Relaxed structures: Cr5B2Ge

One point defect at a time was put into Cr5B2Ge: Ge-on-B antisite; Cr vacancy (3-fold site). The perfect cell has 32 atoms. Its lattice was held, and the atoms relaxed.

Cr5B2Ge (I4/mcm), relaxed in r2SCAN:
{"group": "I4/mcm", "cell": {"a": 5.591, "c": 10.494}, "sites": [["B", "8h", 0.1198, 0.3802, 0.5], ["Cr", "4c", 0, 0, 0], ["Cr", "16l", 0.1658, 0.3342, 0.1331], ["Ge", "4a", 0, 0, 0.25]]}

Cr5B2Ge (I4/mcm), relaxed in PBEsol:
{"group": "I4/mcm", "cell": {"a": 5.579, "c": 10.403}, "sites": [["B", "8h", 0.1216, 0.3784, 0.5], ["Cr", "4c", 0, 0, 0], ["Cr", "16l", 0.1641, 0.3359, 0.1342], ["Ge", "4a", 0, 0, 0.25]]}

Cr5B2Ge (I4/mcm), relaxed in r2SCAN+rVV10:
{"group": "I4/mcm", "cell": {"a": 5.582, "c": 10.457}, "sites": [["B", "8h", 0.1201, 0.3799, 0.5], ["Cr", "4c", 0, 0, 0], ["Cr", "16l", 0.1654, 0.3346, 0.1335], ["Ge", "4a", 0, 0, 0.25]]}

A neutral Ge-on-B antisite in Cr5B2Ge (I4/mcm), 32-atom cell, relaxed in r2SCAN:
{"group": "Cmm2", "cell": {"a": 7.907, "b": 10.494, "c": 7.907}, "sites": [["B", "2a", 0, 0, 0.1331], ["B", "2a", 0, 0, 0.3721], ["B", "2b", 0, 0.5, 0.6176], ["B", "4d", 0.1172, 0, 0.7491], ["B", "4d", 0.1274, 0.5, 0.2528], ["Cr", "4d", 0.2351, 0, 0.0069], ["Cr", "4d", 0.2488, 0, 0.5015], ["Cr", "4e", 0, 0.1329, 0.9144], ["Cr", "4e", 0, 0.1346, 0.5841], ["Cr", "4e", 0, 0.3548, 0.1176], ["Cr", "4e", 0, 0.3656, 0.4087], ["Cr", "8f", 0.1629, 0.1342, 0.2484], ["Cr", "8f", 0.1787, 0.3623, 0.7378], ["Ge", "2b", 0, 0.5, 0.8862], ["Ge", "4c", 0.25, 0.25, 0.4906], ["Ge", "4c", 0.25, 0.25, 0.9973]]}

A neutral Ge-on-B antisite in Cr5B2Ge (I4/mcm), 32-atom cell, relaxed in PBEsol:
{"group": "Cmm2", "cell": {"a": 7.89, "b": 10.403, "c": 7.89}, "sites": [["B", "2a", 0, 0, 0.1312], ["B", "2a", 0, 0, 0.3732], ["B", "2b", 0, 0.5, 0.6169], ["B", "4d", 0.1186, 0, 0.7491], ["B", "4d", 0.1287, 0.5, 0.2528], ["Cr", "4d", 0.2355, 0, 0.0071], ["Cr", "4d", 0.2487, 0, 0.501], ["Cr", "4e", 0, 0.1339, 0.9131], ["Cr", "4e", 0, 0.1356, 0.5849], ["Cr", "4e", 0, 0.353, 0.1184], ["Cr", "4e", 0, 0.365, 0.4087], ["Cr", "8f", 0.1618, 0.1352, 0.2484], ["Cr", "8f", 0.1773, 0.3612, 0.7379], ["Ge", "2b", 0, 0.5, 0.8878], ["Ge", "4c", 0.25, 0.25, 0.4905], ["Ge", "4c", 0.25, 0.25, 0.9973]]}

A neutral Ge-on-B antisite in Cr5B2Ge (I4/mcm), 32-atom cell, relaxed in r2SCAN+rVV10:
{"group": "Cmm2", "cell": {"a": 7.895, "b": 10.457, "c": 7.895}, "sites": [["B", "2a", 0, 0, 0.1327], ["B", "2a", 0, 0, 0.3724], ["B", "2b", 0, 0.5, 0.6175], ["B", "4d", 0.1176, 0, 0.7491], ["B", "4d", 0.1274, 0.5, 0.2528], ["Cr", "4d", 0.2352, 0, 0.0069], ["Cr", "4d", 0.2488, 0, 0.5014], ["Cr", "4e", 0, 0.1333, 0.914], ["Cr", "4e", 0, 0.1351, 0.5844], ["Cr", "4e", 0, 0.3543, 0.1174], ["Cr", "4e", 0, 0.3653, 0.4088], ["Cr", "8f", 0.1628, 0.1346, 0.2485], ["Cr", "8f", 0.1782, 0.3619, 0.7379], ["Ge", "2b", 0, 0.5, 0.8865], ["Ge", "4c", 0.25, 0.25, 0.4906], ["Ge", "4c", 0.25, 0.25, 0.9973]]}

A neutral Cr vacancy (3-fold site) in Cr5B2Ge (I4/mcm), 32-atom cell, relaxed in r2SCAN:
31
Lattice="-2.7957 2.7957 -5.2472 2.7957 -2.7957 -5.2472 -5.5913 -5.5913 0" pbc="T T T"
Cr -3.697 -4.682 -9.077
Cr -1.853 -0.931 -9.124
Ge -2.985 -2.707 -7.972
Ge -5.588 -5.574 -7.869
Cr -3.693 -6.489 -6.65
Cr -1.837 -4.633 -6.653
Cr -0.956 -1.886 -6.704
Cr -1.882 0.914 -6.65
Cr -4.628 -3.781 -6.581
Cr -3.716 -0.92 -6.556
Cr -2.79 -8.361 -5.252
Cr -5.565 -5.586 -5.252
B -0.664 -3.459 -5.262
Cr -2.773 -2.797 -5.27
B 0.656 -2.14 -5.304
B -2.118 -6.195 -5.176
B -3.4 -4.914 -5.176
B -6.265 -3.47 -5.247
B -4.914 -2.118 -5.239
B -2.116 -0.662 -5.228
B -3.457 0.679 -5.228
Cr -3.779 -6.575 -3.894
Cr -0.931 -1.853 -3.877
Cr -4.682 -3.697 -3.83
Cr -3.716 -0.92 -3.763
Cr -1.871 0.924 -3.83
Ge -2.707 -2.985 -2.724
Ge -5.574 -5.588 -2.622
Cr -1.886 -0.956 -1.457
Cr -3.781 -4.628 -1.334
Cr -2.797 -2.773 -0.023

A neutral Cr vacancy (3-fold site) in Cr5B2Ge (I4/mcm), 32-atom cell, relaxed in PBEsol:
31
Lattice="-2.7895 2.7895 -5.2015 2.7895 -2.7895 -5.2015 -5.5789 -5.5789 0" pbc="T T T"
Cr -3.684 -4.682 -8.988
Cr -1.853 -0.92 -9.029
Ge -2.997 -2.695 -7.918
Ge -5.574 -5.567 -7.795
Cr -0.958 -1.892 -6.652
Cr -3.672 -6.462 -6.597
Cr -1.834 -4.623 -6.619
Cr -1.886 0.903 -6.605
Cr -4.626 -3.767 -6.529
Cr -3.698 -0.908 -6.51
B 0.663 -2.127 -5.256
Cr -2.785 -8.339 -5.205
Cr -5.55 -5.574 -5.205
B -6.263 -3.473 -5.201
B -0.673 -3.462 -5.208
Cr -2.767 -2.788 -5.231
B -4.895 -2.105 -5.194
B -2.103 -0.667 -5.18
B -3.457 0.687 -5.18
B -2.103 -6.181 -5.127
B -3.391 -4.893 -5.127
Cr -3.761 -6.55 -3.841
Cr -4.682 -3.684 -3.787
Cr -0.92 -1.853 -3.827
Cr -1.872 0.917 -3.789
Cr -3.706 -0.917 -3.721
Ge -2.695 -2.997 -2.717
Ge -5.567 -5.574 -2.594
Cr -1.892 -0.958 -1.451
Cr -3.767 -4.626 -1.328
Cr -2.788 -2.767 -0.029

A neutral Cr vacancy (3-fold site) in Cr5B2Ge (I4/mcm), 32-atom cell, relaxed in r2SCAN+rVV10:
31
Lattice="-2.7911 2.7911 -5.2283 2.7911 -2.7911 -5.2283 -5.5823 -5.5823 0" pbc="T T T"
Cr -1.851 -0.926 -9.086
Cr -3.691 -4.677 -9.04
Ge -2.987 -2.7 -7.948
Ge -5.578 -5.566 -7.839
Cr -0.956 -1.886 -6.684
Cr -3.685 -6.476 -6.628
Cr -1.835 -4.626 -6.638
Cr -4.623 -3.773 -6.561
Cr -1.881 0.91 -6.631
Cr -3.706 -0.915 -6.538
Cr -2.769 -2.791 -5.255
B 0.657 -2.135 -5.285
Cr -2.786 -8.347 -5.232
B -2.111 -6.184 -5.154
Cr -5.555 -5.577 -5.232
B -3.393 -4.902 -5.154
B -6.258 -3.467 -5.228
B -0.666 -3.457 -5.24
B -4.904 -2.113 -5.221
B -2.111 -0.662 -5.208
B -3.453 0.68 -5.208
Cr -3.77 -6.561 -3.872
Cr -0.926 -1.851 -3.857
Cr -4.677 -3.691 -3.812
Cr -1.869 0.922 -3.812
Cr -3.71 -0.919 -3.745
Ge -2.7 -2.987 -2.719
Ge -5.566 -5.578 -2.611
Cr -1.886 -0.956 -1.456
Cr -3.773 -4.623 -1.333
Cr -2.791 -2.769 -0.026
